Relaxed surfaces of Zr6Br12Cr (R-3)

Miller indices refer to the conventional cell with roughly a = 13.8 Å, c = 9.6 Å. A slab's termination, or an adsorbate's site, needn't be the most stable one. Unless it was free, the lattice is the bulk crystal's, which may come from another functional.

A (10-11) slab (24 Br, 2 Cr and 12 Zr atoms), relaxed in r2SCAN:
38
Lattice="8.7634 0 0 -2.6204 8.3625 0 0 0 29.385" pbc="T T F"
Br 2.711 6.366 7.486
Br 5.28 3.579 8.066
Br 7.926 0.548 8.638
Zr 5.144 6.216 8.657
Br -0.882 6.121 9.225
Br 1.812 3.374 9.762
Zr 2.091 6.043 10.116
Br 4.443 0.466 10.328
Zr 4.362 3.551 10.63
Cr 4.386 5.968 10.922
Zr 7.045 0.03 11.185
Br 6.945 3.114 11.501
Zr 6.683 5.896 11.733
Br 0.832 0.196 12.071
Br 0.89 5.812 12.589
Br 3.47 2.999 13.241
Zr 3.621 5.761 13.229
Br 6.125 0.04 13.747
Br 6.081 5.579 14.34
Br 0.062 2.784 15.045
Br 0.018 8.322 15.638
Br 2.673 5.363 16.144
Zr 2.522 2.602 16.156
Br 5.253 2.55 16.796
Br 5.311 8.166 17.314
Zr -0.539 2.466 17.652
Br -0.802 5.249 17.884
Zr -0.902 8.332 18.2
Cr 1.757 2.395 18.463
Zr 1.781 4.811 18.755
Br 1.7 7.897 19.057
Zr 4.052 2.319 19.269
Br 4.331 4.988 19.623
Br 7.025 2.242 20.16
Zr 0.999 2.146 20.728
Br -1.783 7.815 20.747
Br 0.863 4.784 21.319
Br 3.432 1.997 21.899

A (01-12) slab (36 Br, 3 Cr and 18 Zr atoms), relaxed in r2SCAN:
57
Lattice="8.7634 0 0 0 14.1252 0 0 0 31.3439" pbc="T T F"
Br 7.901 13.597 7.537
Br 5.334 2.149 8.52
Br 4.467 12.507 8.864
Zr 7.769 1.415 9.442
Zr 7.018 12.25 9.727
Br 1.743 1.039 9.866
Br 0.776 11.424 10.219
Zr 4.711 0.484 10.58
Br 7.923 3.707 10.855
Cr 7.008 -0.001 11.225
Br 6.102 10.368 11.581
Zr 0.544 13.611 11.862
Br 5.26 6.52 11.972
Br 4.442 2.723 12.242
Br 3.515 13.09 12.546
Zr 7.051 1.915 12.742
Br 2.672 9.198 12.982
Zr 6.243 12.723 13.071
Br 1.802 5.461 13.329
Br 0.835 1.578 13.571
Zr 5.134 8.47 13.834
Br 8.694 11.979 13.923
Zr 4.359 5.169 14.14
Br 7.874 8.088 14.326
Br 6.944 4.336 14.646
Br 6.123 0.557 14.911
Zr 2.083 7.543 15.032
Br 5.28 10.816 15.286
Cr 4.382 7.063 15.672
Br 3.483 3.309 16.058
Zr 6.681 6.582 16.312
Br 2.641 13.568 16.433
Br 1.819 9.789 16.697
Br 0.89 6.037 17.018
Zr 4.404 8.956 17.204
Br 0.069 2.147 17.421
Zr 3.629 5.655 17.509
Br 7.928 12.547 17.773
Br 6.961 8.665 18.015
Zr 2.52 1.402 18.273
Br 6.092 4.928 18.362
Zr 1.713 12.21 18.602
Br 5.249 1.035 18.798
Br 4.322 11.402 19.102
Br 3.503 7.606 19.372
Zr 8.219 0.514 19.482
Br 2.661 3.757 19.763
Cr 1.756 0.001 20.119
Br 0.841 10.419 20.489
Zr 4.052 13.641 20.764
Br 7.987 2.701 21.125
Br 7.021 13.086 21.478
Zr 1.745 1.875 21.617
Zr 0.994 12.71 21.902
Br 4.296 1.618 22.48
Br 3.43 11.976 22.824
Br 0.863 0.529 23.807

A (0001) slab (48 Br, 4 Cr and 24 Zr atoms), relaxed in r2SCAN:
76
Lattice="14.1252 0 0 7.0626 12.2328 0 0 0 30.8631" pbc="T T F"
Br 14.652 2.157 7.546
Br 8.667 10.698 7.546
Br 19.057 11.611 7.546
Zr 1.878 0.553 9.277
Zr 12.708 1.35 9.277
Zr 6.603 10.33 9.277
Br 10.415 0.973 10.644
Br 2.698 2.726 10.644
Br 8.075 8.533 10.644
Cr 0 0 10.666
Br 13.079 3.741 10.664
Br 15.73 6.605 10.697
Br 11.98 7.54 10.697
Br 18.471 9.456 10.664
Br 14.665 10.32 10.697
Br 10.826 11.269 10.664
Zr 14.644 1.913 12.101
Zr 8.46 10.827 12.101
Zr 19.272 11.726 12.101
Zr 13.643 6.248 12.387
Zr 16.018 8.691 12.387
Zr 12.715 9.527 12.387
Br 2.149 0.586 13.788
Br 12.543 1.568 13.788
Br 15.156 4.417 13.8
Br 11.397 5.396 13.847
Br 17.879 7.172 13.847
Cr 14.125 8.155 13.822
Br 10.373 9.132 13.8
Br 6.496 10.078 13.788
Br 16.847 10.917 13.8
Br 13.1 11.897 13.847
Br 8.662 2.531 13.915
Br 4.924 3.466 13.915
Br 7.602 6.236 13.915
Zr 15.537 6.786 15.257
Zr 12.233 7.618 15.257
Zr 14.606 10.062 15.257
Zr 6.582 2.171 15.606
Zr 8.954 4.615 15.606
Zr 5.651 5.447 15.606
Br 13.586 5.997 16.948
Br 16.264 8.767 16.948
Br 12.526 9.702 16.948
Br 8.088 0.335 17.016
Cr 7.063 4.078 17.041
Br 3.309 5.061 17.016
Br 9.791 6.837 17.016
Br 4.34 1.316 17.063
Br 14.692 2.154 17.075
Br 10.815 3.101 17.063
Br 6.032 7.816 17.063
Br 8.645 10.665 17.075
Br 19.039 11.647 17.075
Zr 8.473 2.706 18.476
Zr 5.169 3.542 18.476
Zr 7.545 5.985 18.476
Zr 1.916 0.507 18.763
Zr 12.728 1.405 18.763
Zr 6.544 10.32 18.763
Cr 0 0 20.197
Br 10.362 0.964 20.199
Br 6.523 1.913 20.166
Br 2.717 2.777 20.199
Br 13.113 3.699 20.219
Br 9.207 4.693 20.166
Br 5.458 5.627 20.166
Br 8.109 8.492 20.199
Br 18.49 9.506 20.219
Br 10.773 11.26 20.219
Zr 14.585 1.902 21.586
Zr 8.48 10.883 21.586
Zr 19.31 11.68 21.586
Br 2.131 0.622 23.317
Br 12.521 1.535 23.317
Br 6.536 10.076 23.317

A (31-42) slab (48 Br, 4 Cr and 24 Zr atoms), relaxed in r2SCAN:
76
Lattice="8.7634 0 0 1.718 22.8108 0 0 0 28.8812" pbc="T T F"
Br 3.398 10.589 7.544
Br 8.705 8.909 7.567
Br 7.072 12.344 7.571
Br 1.745 14.022 7.572
Zr 9.623 11.467 7.884
Br 2.524 7.991 10.241
Zr 8.862 9.175 10.268
Br 6.131 9.756 10.291
Zr 3.159 10.643 10.271
Cr 9.621 11.454 10.29
Zr 7.327 12.27 10.272
Br 4.36 13.139 10.287
Zr 1.627 13.768 10.274
Br 7.929 14.895 10.327
Br 6.019 18.386 10.348
Br 9.704 20.104 10.317
Br 4.372 21.822 10.297
Br 2.595 16.667 10.368
Zr 3.495 19.292 10.662
Zr 0.891 11.4 12.727
Br 8.731 8.853 12.949
Br 5.261 6.869 13.041
Br 3.44 10.566 12.979
Br 1.768 14.051 13.021
Br 6.976 21.004 13.035
Zr 4.243 21.62 13.003
Br 1.788 22.749 13.005
Br 3.492 1.72 13.112
Br 6.911 3.435 13.096
Br 1.828 5.149 13.069
Br 7.067 12.314 13.074
Br 5.178 15.869 13.124
Zr 2.724 16.994 13.132
Br 8.757 17.614 13.097
Zr 5.786 18.503 13.08
Cr 3.484 19.306 13.067
Zr 9.946 20.114 13.052
Zr 4.386 4.343 13.409
Zr 3.475 19.325 15.472
Zr 5.137 6.674 15.749
Br 0.885 2.664 15.847
Zr 6.679 3.554 15.829
Cr 4.377 4.362 15.814
Zr 2.075 5.166 15.802
Br 7.868 6.055 15.784
Br 2.683 7.799 15.757
Br 9.558 11.354 15.807
Br 2.6 16.799 15.84
Br 6.033 18.519 15.812
Br 9.714 20.233 15.785
Br 4.37 21.948 15.769
Br 6.073 0.919 15.876
Zr 3.618 2.048 15.879
Br 6.093 9.617 15.86
Br 4.421 13.102 15.903
Br 7.893 14.815 15.933
Zr 6.97 12.269 16.154
Zr 4.366 4.376 18.219
Br 1.843 5.282 18.533
Br 5.266 7.001 18.513
Br 3.489 1.846 18.585
Br 6.92 3.564 18.564
Br 8.695 8.773 18.554
Zr 6.234 9.9 18.607
Br 3.501 10.529 18.594
Zr 9.298 11.398 18.609
Cr 7.003 12.215 18.591
Zr 4.703 13.025 18.611
Br 1.73 13.912 18.59
Zr 7.762 14.493 18.613
Br 5.337 15.677 18.64
Zr 7.002 12.201 20.998
Br 6.116 9.646 21.309
Br 9.552 11.324 21.31
Br 4.463 13.079 21.337
Br 7.919 14.759 21.314
